Relaxed structures: Fm-3m Au(111) on Fm-3m LaTe(100)

15 cells of Au(111) on 5 of LaTe(100), with [31-4] along [01-3]; the film is strained by −0.5% and −4.3% in the plane and +3.2% along its normal. The learned potential PET-MAD placed the film on the substrate, for up to three pairs of terminations. DFT then relaxed up to 6 Å on each side of the interface, with the rest of the substrate held and the rest of the film rigid, and the same atoms of each slab alone.

The interface (Au75La20Te20), relaxed in r2SCAN+rVV10:
115
Lattice="4.5725 9.1449 0 -9.1449 4.5725 0 0 0 38.4" pbc="T T F"
Te -9.13 4.565 7.627
Te -4.557 4.565 7.627
Te 0.015 4.565 7.627
Te -4.557 9.137 7.627
Te 0.015 9.137 7.627
La -2.271 2.28 8.04
La -6.843 6.853 8.04
La -2.271 6.853 8.04
La 2.302 6.853 8.04
La -2.271 11.425 8.04
La -4.565 4.566 10.96
La 0.008 4.566 10.96
La -4.565 9.139 10.96
La 0.008 9.139 10.96
La -4.565 13.711 10.96
Te -2.278 2.281 11.115
Te -6.85 6.853 11.115
Te -2.278 6.853 11.115
Te 2.295 6.853 11.115
Te -2.278 11.426 11.115
La -2.282 6.85 14.248
La -2.28 2.276 14.26
La 2.289 6.849 14.281
La -6.854 6.851 14.279
La -2.285 11.424 14.261
Te -4.568 4.561 14.387
Te 0.005 4.563 14.384
Te -4.569 9.136 14.386
Te 0.004 9.139 14.386
Te -4.569 13.708 14.383
Te -2.252 2.258 17.407
Te -6.866 6.842 17.444
Te -2.281 6.843 17.376
Te 2.289 6.838 17.445
Te -2.322 11.433 17.409
La -4.536 4.524 18.229
La -0.025 4.598 18.223
La -4.547 9.08 18.218
La -0.04 9.176 18.237
La -4.578 13.696 18.194
Au -0.031 11.383 20.637
Au -1.867 1.544 20.66
Au -2.735 4.357 20.731
Au 1.762 5.831 20.706
Au -0.935 6.497 20.68
Au -3.706 7.105 20.669
Au -6.399 7.79 20.675
Au -1.899 9.241 20.72
Au -2.778 12.057 20.661
Au -5.543 5.024 20.942
Au -8.248 5.61 20.878
Au 3.615 8.008 20.86
Au -0.035 3.659 20.981
Au 0.899 8.575 20.951
Au -4.604 9.946 20.993
Au -4.276 3.835 23.324
Au 0.277 5.379 23.348
Au -2.46 5.981 23.296
Au -5.183 6.609 23.34
Au -3.352 8.719 23.341
Au 1.19 10.262 23.322
Au -1.535 10.858 23.268
Au -0.642 0.507 23.366
Au 1.223 2.624 23.385
Au -1.557 3.235 23.364
Au -7.019 4.457 23.375
Au 2.124 7.493 23.379
Au -0.637 8.11 23.351
Au -6.118 9.341 23.367
Au -4.261 11.488 23.386
Au -0.305 2.119 25.793
Au -3.049 2.728 25.793
Au -5.792 3.338 25.793
Au 1.524 4.253 25.793
Au -1.22 4.862 25.793
Au -3.963 5.472 25.793
Au -6.707 6.082 25.793
Au 0.609 6.996 25.793
Au -2.134 7.606 25.793
Au -4.878 8.216 25.793
Au 2.438 9.13 25.793
Au -0.305 9.74 25.793
Au -3.049 10.349 25.793
Au -5.792 10.959 25.793
Au -3.963 13.093 25.793
Au -1.829 1.607 28.249
Au 0 3.741 28.249
Au -2.743 4.351 28.249
Au -5.487 4.96 28.249
Au -8.23 5.57 28.249
Au 1.829 5.875 28.249
Au -0.914 6.484 28.249
Au -3.658 7.094 28.249
Au -6.401 7.704 28.249
Au 3.658 8.009 28.249
Au 0.915 8.618 28.249
Au -1.829 9.228 28.249
Au -4.572 9.838 28.249
Au 0 11.362 28.249
Au -2.743 11.971 28.249
Au -0.614 0.49 30.769
Au 1.215 2.624 30.769
Au -1.528 3.234 30.769
Au -4.272 3.843 30.769
Au -7.015 4.453 30.769
Au 0.301 5.367 30.769
Au -2.443 5.977 30.769
Au -5.186 6.587 30.769
Au 2.13 7.501 30.769
Au -0.614 8.111 30.769
Au -3.357 8.721 30.769
Au -6.101 9.33 30.769
Au 1.215 10.245 30.769
Au -1.528 10.855 30.769
Au -4.272 11.464 30.769

The strained slab of Fm-3m Au(111) alone (Au75), relaxed in r2SCAN+rVV10:
75
Lattice="4.5725 9.1449 0 -9.1449 4.5725 0 0 0 23.04" pbc="T T F"
Au -1.872 1.606 6.66
Au -0.043 3.739 6.66
Au -2.787 4.349 6.66
Au -5.53 4.959 6.66
Au -8.273 5.569 6.66
Au 1.786 5.873 6.661
Au -0.958 6.483 6.66
Au -3.701 7.093 6.66
Au -6.444 7.702 6.66
Au 3.615 8.007 6.661
Au 0.871 8.617 6.66
Au -1.872 9.227 6.66
Au -4.615 9.836 6.66
Au -0.043 11.36 6.66
Au -2.786 11.97 6.66
Au -0.671 0.48 9.125
Au 1.158 2.613 9.125
Au -1.585 3.223 9.125
Au -4.329 3.832 9.125
Au -7.072 4.442 9.125
Au 0.244 5.357 9.125
Au -2.5 5.966 9.125
Au -5.244 6.575 9.125
Au 2.073 7.491 9.125
Au -0.671 8.1 9.125
Au -3.414 8.709 9.125
Au -6.158 9.319 9.125
Au 1.158 10.234 9.125
Au -1.586 10.843 9.125
Au -4.329 11.453 9.125
Au -0.354 2.107 11.523
Au -3.098 2.717 11.523
Au -5.841 3.326 11.523
Au 1.475 4.241 11.523
Au -1.269 4.85 11.523
Au -4.012 5.46 11.523
Au -6.756 6.07 11.523
Au 0.56 6.984 11.523
Au -2.183 7.594 11.523
Au -4.927 8.204 11.523
Au 2.389 9.118 11.523
Au -0.354 9.728 11.523
Au -3.098 10.337 11.523
Au -5.841 10.947 11.523
Au -4.012 13.081 11.523
Au -1.878 1.595 13.979
Au -0.049 3.729 13.979
Au -2.792 4.339 13.979
Au -5.536 4.948 13.979
Au -8.279 5.558 13.979
Au 1.78 5.863 13.979
Au -0.963 6.472 13.979
Au -3.707 7.082 13.979
Au -6.45 7.692 13.979
Au 3.609 7.997 13.979
Au 0.866 8.606 13.979
Au -1.878 9.216 13.979
Au -4.621 9.826 13.979
Au -0.049 11.35 13.979
Au -2.792 11.959 13.979
Au -0.663 0.478 16.499
Au 1.166 2.612 16.499
Au -1.577 3.222 16.499
Au -4.321 3.831 16.499
Au -7.064 4.441 16.499
Au 0.252 5.356 16.499
Au -2.492 5.965 16.499
Au -5.235 6.575 16.499
Au 2.081 7.489 16.499
Au -0.663 8.099 16.499
Au -3.406 8.709 16.499
Au -6.15 9.318 16.499
Au 1.166 10.233 16.499
Au -1.577 10.842 16.499
Au -4.321 11.452 16.499
